Relaxed point defects in ZnTiO3 (R-3)

Each is one defect in a periodic cell, named by the atoms that it adds and removes. Nearby atoms may have rearranged, and its site needn't be the most stable one. Unless it was free, the lattice is the bulk crystal's, which may come from another functional.

Zn in place of one Ti atom (O114Ti37Zn39, charge -2), relaxed in r2SCAN:
190
Lattice="7.6066 10.2472 4.6247 12.6776 -1.4639 -4.6247 -5.0711 11.7111 -4.6247" pbc="T T T"
O 8.452 8.628 -8.169
O 5.782 10.325 -8.169
O 8.587 11.789 -8.169
Zn 7.606 10.247 -7.18
Zn 7.615 7.306 -6.559
Zn 5.056 11.711 -6.559
Zn 10.15 11.725 -6.559
O 6.724 8.894 -5.801
O 9.22 10.159 -5.803
O 6.877 11.688 -5.802
O 9.291 4.539 -5.732
O 6.63 5.754 -5.731
O 11.706 5.752 -5.735
O 4.373 7.236 -5.701
O 9.453 7.229 -5.736
O 1.664 8.944 -5.735
O 11.832 8.952 -5.701
O 4.069 10.157 -5.736
O 1.821 11.643 -5.732
O 11.987 11.648 -5.732
O 4.204 13.34 -5.731
O 9.298 13.356 -5.736
O 6.616 14.553 -5.701
O 11.708 14.56 -5.732
O 9.45 16.045 -5.735
Ti 7.614 4.391 -4.903
Ti 12.678 4.381 -4.903
Ti -0.009 8.789 -4.903
Ti 5.146 8.836 -4.895
Ti 10.059 8.822 -4.896
Ti 7.615 13.083 -4.896
Ti 2.532 13.169 -4.903
Ti 12.675 13.181 -4.903
Ti 10.152 17.572 -4.903
Ti 5.068 5.88 -4.356
Ti 12.659 10.232 -4.356
Ti 5.094 14.63 -4.356
Ti 12.682 1.452 -4.345
Ti 10.162 5.871 -4.347
Ti -2.548 10.25 -4.344
Ti 2.539 10.223 -4.347
Ti 10.12 14.648 -4.347
Ti 12.686 19.04 -4.344
Zn 7.606 10.247 -4.16
O 10.988 1.313 -3.555
O -1.821 11.787 -3.555
O 13.654 17.642 -3.554
O 8.589 0.084 -3.531
O 8.315 2.989 -3.527
O 13.382 2.993 -3.531
O 6.058 4.479 -3.534
O 11.136 4.467 -3.536
O 3.393 5.684 -3.514
O 8.473 5.672 -3.529
O 13.542 5.678 -3.525
O 10.904 7.349 -3.534
O 0.682 7.392 -3.524
O 5.791 7.38 -3.529
O 3.449 8.841 -3.534
O 8.707 8.766 -3.475
O -1.563 8.873 -3.53
O 13.666 8.88 -3.514
O 5.773 10.035 -3.474
O 0.836 10.081 -3.536
O 10.998 10.108 -3.529
O 3.211 11.785 -3.529
O 13.377 11.79 -3.534
O 8.34 11.94 -3.474
O 0.967 13.263 -3.527
O 6.032 13.253 -3.529
O 11.136 13.285 -3.529
O -1.685 14.479 -3.531
O 3.386 14.473 -3.534
O 13.538 14.49 -3.527
O 8.468 14.551 -3.535
O 5.762 16.178 -3.514
O 10.848 16.194 -3.536
O 15.917 16.179 -3.531
O 8.597 17.672 -3.524
O 11.001 18.876 -3.53
Zn 5.08 2.934 -2.698
Zn 10.16 2.924 -2.678
Zn 15.211 2.928 -2.682
Zn -2.534 7.321 -2.682
Zn 2.518 7.308 -2.69
Zn 7.623 7.32 -2.717
Zn 12.696 7.31 -2.69
Zn -0.012 11.698 -2.678
Zn 5.064 11.697 -2.717
Zn 10.134 11.725 -2.718
Zn 15.204 11.716 -2.698
Zn 2.537 16.092 -2.698
Zn 7.606 16.124 -2.69
Zn 12.672 16.12 -2.678
Zn 10.143 20.492 -2.682
Zn 5.076 8.807 -1.959
Zn 10.12 8.775 -1.959
Zn 7.625 13.16 -1.959
Zn 5.065 0.006 -1.939
Zn 2.537 4.383 -1.938
Zn 7.604 4.393 -1.945
Zn 12.671 4.367 -1.916
Zn -0.018 8.802 -1.916
Zn 15.22 8.789 -1.938
Zn 2.538 13.177 -1.946
Zn 12.678 13.172 -1.946
Zn 17.747 13.166 -1.939
Zn 0.009 17.569 -1.938
Zn 5.064 17.57 -1.938
Zn 10.168 17.573 -1.916
O 4.215 1.636 -1.107
O 1.554 2.838 -1.104
O 6.62 2.843 -1.101
O -0.694 4.313 -1.112
O 4.371 4.324 -1.099
O 9.436 4.321 -1.104
O 1.69 6.015 -1.103
O 6.757 6.018 -1.1
O 11.832 6.008 -1.087
O 16.896 6.025 -1.112
O 4.101 7.247 -1.1
O 9.166 7.22 -1.071
O 14.231 7.239 -1.103
O 1.824 8.708 -1.087
O 6.914 8.706 -1.083
O 11.959 8.711 -1.1
O 17.05 8.71 -1.104
O 4.205 10.41 -1.07
O 9.288 10.417 -1.083
O 14.354 10.406 -1.099
O 1.56 11.626 -1.104
O 6.619 11.618 -1.083
O 11.694 11.626 -1.1
O 16.761 11.615 -1.107
O 4.369 13.098 -1.1
O 9.449 13.111 -1.071
O 14.513 13.095 -1.101
O 1.688 14.804 -1.101
O 6.761 14.784 -1.1
O 11.824 14.794 -1.104
O 4.095 16.011 -1.1
O 9.165 16.025 -1.087
O 1.845 17.491 -1.107
O 6.9 17.488 -1.103
O 4.217 19.194 -1.104
O 6.618 20.403 -1.112
Ti 2.533 1.46 -0.279
Ti 10.144 5.844 -0.274
Ti 5.074 5.864 -0.286
Ti 7.607 10.247 -0.278
Ti 12.669 10.246 -0.286
Ti 17.754 10.247 -0.278
Ti 2.525 10.252 -0.274
Ti 5.077 14.632 -0.286
Ti 10.152 14.646 -0.274
Ti 2.534 19.035 -0.278
Ti 5.071 2.928 0.275
Ti 2.537 7.319 0.275
Ti 7.615 7.321 0.275
Ti 12.678 7.32 0.275
Ti 5.069 11.704 0.275
Ti 10.137 11.717 0.275
Ti 15.213 11.71 0.275
Ti 2.537 16.103 0.275
Ti 7.606 16.102 0.275
O 5.773 4.466 1.093
O 3.52 5.941 1.091
O 8.587 5.939 1.107
O 5.926 7.153 1.099
O 11 7.156 1.103
O 3.233 8.855 1.103
O 8.308 8.856 1.109
O 13.38 8.861 1.091
O 6.051 10.336 1.109
O 11.127 10.338 1.099
O 13.53 11.55 1.093
O 3.386 11.553 1.107
O 8.461 11.55 1.109
O 5.768 13.25 1.099
O 10.848 13.25 1.106
O 3.517 14.726 1.093
O 8.588 14.731 1.103
O 5.921 15.94 1.091
Zn 5.068 8.78 1.932
Zn 10.147 8.782 1.932
Zn 7.606 13.179 1.932
Zn 7.607 10.247 2.696
O 6.624 8.694 3.515
O 9.444 10.172 3.514
O 6.753 11.875 3.514

One Zn vacancy (O114Ti38Zn37, charge -2), relaxed in r2SCAN:
189
Lattice="7.6066 10.2472 4.6247 12.6776 -1.4639 -4.6247 -5.0711 11.7111 -4.6247" pbc="T T T"
O 8.502 8.494 -8.165
O 5.64 10.346 -8.165
O 8.675 11.9 -8.164
Zn 7.609 7.445 -6.593
Zn 5.179 11.644 -6.594
Zn 10.031 11.65 -6.593
O 9.288 4.547 -5.723
O 6.633 5.801 -5.723
O 11.694 5.763 -5.712
O 4.363 7.245 -5.702
O 9.439 7.235 -5.712
O 1.679 8.947 -5.712
O 11.826 8.939 -5.702
O 4.081 10.164 -5.712
O 1.829 11.639 -5.723
O 11.942 11.627 -5.723
O 4.242 13.311 -5.723
O 9.297 13.34 -5.712
O 6.628 14.554 -5.702
O 11.701 14.553 -5.723
O 9.444 16.029 -5.712
O 6.73 8.908 -5.625
O 9.203 10.157 -5.626
O 6.885 11.674 -5.625
Ti 7.595 4.412 -4.92
Ti 12.67 4.368 -4.9
Ti -0.018 8.8 -4.9
Ti 5.071 8.799 -4.87
Ti 10.127 8.774 -4.87
Ti 2.558 13.172 -4.92
Ti 7.62 13.166 -4.87
Ti 12.664 13.155 -4.92
Ti 10.165 17.572 -4.899
Ti 7.606 10.247 -4.434
Ti 12.688 1.425 -4.323
Ti 5.068 5.87 -4.348
Ti 10.143 5.85 -4.344
Ti 2.53 10.247 -4.344
Ti 12.665 10.237 -4.348
Ti -2.575 10.255 -4.323
Ti 5.085 14.632 -4.348
Ti 10.145 14.641 -4.344
Ti 12.704 19.059 -4.323
O 8.55 0.103 -3.533
O 10.987 1.297 -3.518
O 8.304 3.011 -3.529
O 13.375 3.01 -3.526
O 6.05 4.482 -3.536
O 11.119 4.467 -3.524
O 3.383 5.69 -3.522
O 8.455 5.694 -3.525
O 13.531 5.691 -3.518
O 0.698 7.393 -3.518
O 5.747 7.381 -3.485
O 10.845 7.369 -3.5
O -1.546 8.868 -3.526
O 3.495 8.879 -3.5
O 8.592 8.869 -3.504
O 13.663 8.867 -3.521
O 0.844 10.094 -3.524
O 5.92 10.08 -3.504
O 11.017 10.07 -3.485
O -1.836 11.793 -3.518
O 3.239 11.787 -3.525
O 8.305 11.789 -3.504
O 13.376 11.781 -3.536
O 0.991 13.259 -3.529
O 6.053 13.288 -3.485
O 11.124 13.257 -3.524
O -1.651 14.501 -3.533
O 3.392 14.476 -3.536
O 8.477 14.49 -3.5
O 13.522 14.469 -3.529
O 15.918 16.135 -3.532
O 5.772 16.181 -3.521
O 10.855 16.178 -3.523
O 13.665 17.649 -3.518
O 8.589 17.655 -3.518
O 10.988 18.861 -3.526
Zn 5.076 2.929 -2.691
Zn 10.14 2.906 -2.684
Zn 15.207 2.912 -2.683
Zn -2.546 7.33 -2.683
Zn 2.527 7.319 -2.681
Zn 7.604 7.33 -2.698
Zn 12.68 7.312 -2.681
Zn -0.018 11.722 -2.684
Zn 5.081 11.705 -2.698
Zn 10.132 11.703 -2.698
Zn 15.209 11.714 -2.691
Zn 2.533 16.096 -2.691
Zn 7.61 16.108 -2.681
Zn 12.696 16.111 -2.684
Zn 10.157 20.495 -2.683
Zn 5.064 0.013 -1.929
Zn 2.534 4.393 -1.937
Zn 7.607 4.399 -1.947
Zn 12.682 4.377 -1.93
Zn -0.015 8.785 -1.93
Zn 5.072 8.788 -1.93
Zn 10.136 8.78 -1.93
Zn 15.21 8.779 -1.937
Zn 2.542 13.169 -1.947
Zn 7.61 13.17 -1.93
Zn 12.668 13.17 -1.947
Zn 17.74 13.162 -1.929
Zn 0.014 17.565 -1.929
Zn 5.072 17.566 -1.937
Zn 10.151 17.577 -1.93
O 4.226 1.641 -1.097
O 1.549 2.843 -1.132
O 6.645 2.839 -1.11
O -0.706 4.32 -1.11
O 4.378 4.324 -1.111
O 9.442 4.317 -1.101
O 1.68 6.017 -1.097
O 6.755 6.021 -1.097
O 11.83 6.008 -1.093
O 16.894 6.011 -1.11
O 4.086 7.233 -1.09
O 9.16 7.229 -1.089
O 14.231 7.229 -1.097
O 1.824 8.707 -1.093
O 6.905 8.707 -1.085
O 11.975 8.704 -1.09
O 17.045 8.703 -1.132
O 4.216 10.408 -1.089
O 9.289 10.408 -1.085
O 14.348 10.411 -1.11
O 1.553 11.621 -1.101
O 6.623 11.622 -1.085
O 11.69 11.621 -1.097
O 16.747 11.622 -1.098
O 4.372 13.096 -1.097
O 9.441 13.101 -1.09
O 14.501 13.117 -1.11
O 1.672 14.782 -1.11
O 6.757 14.801 -1.09
O 11.822 14.801 -1.101
O 4.091 16.002 -1.11
O 9.164 16.023 -1.093
O 1.844 17.475 -1.097
O 6.905 17.493 -1.097
O 4.223 19.193 -1.131
O 6.629 20.408 -1.11
Ti 2.516 1.479 -0.264
Ti 10.145 5.849 -0.278
Ti 5.072 5.852 -0.276
Ti 2.529 10.245 -0.279
Ti 7.606 10.246 -0.27
Ti 12.678 10.248 -0.276
Ti 17.743 10.223 -0.264
Ti 5.068 14.638 -0.277
Ti 10.143 14.643 -0.279
Ti 2.557 19.037 -0.263
Ti 5.079 2.916 0.272
Ti 2.53 7.312 0.285
Ti 7.608 7.318 0.283
Ti 12.685 7.317 0.285
Ti 5.069 11.708 0.283
Ti 10.14 11.712 0.283
Ti 15.217 11.723 0.272
Ti 2.521 16.099 0.272
Ti 7.603 16.109 0.285
O 5.78 4.47 1.089
O 3.515 5.937 1.099
O 8.588 5.938 1.096
O 5.924 7.159 1.104
O 10.998 7.157 1.095
O 3.234 8.854 1.095
O 8.307 8.856 1.105
O 13.384 8.858 1.099
O 6.052 10.334 1.105
O 11.12 10.334 1.104
O 3.384 11.55 1.096
O 8.458 11.549 1.104
O 13.521 11.553 1.089
O 5.773 13.246 1.103
O 10.845 13.251 1.096
O 3.517 14.716 1.089
O 8.586 14.729 1.095
O 5.919 15.944 1.099
Zn 5.066 8.781 1.949
Zn 10.145 8.78 1.95
Zn 7.606 13.179 1.949
Zn 7.605 10.246 2.714
O 6.627 8.692 3.533
O 9.44 10.176 3.534
O 6.749 11.871 3.534
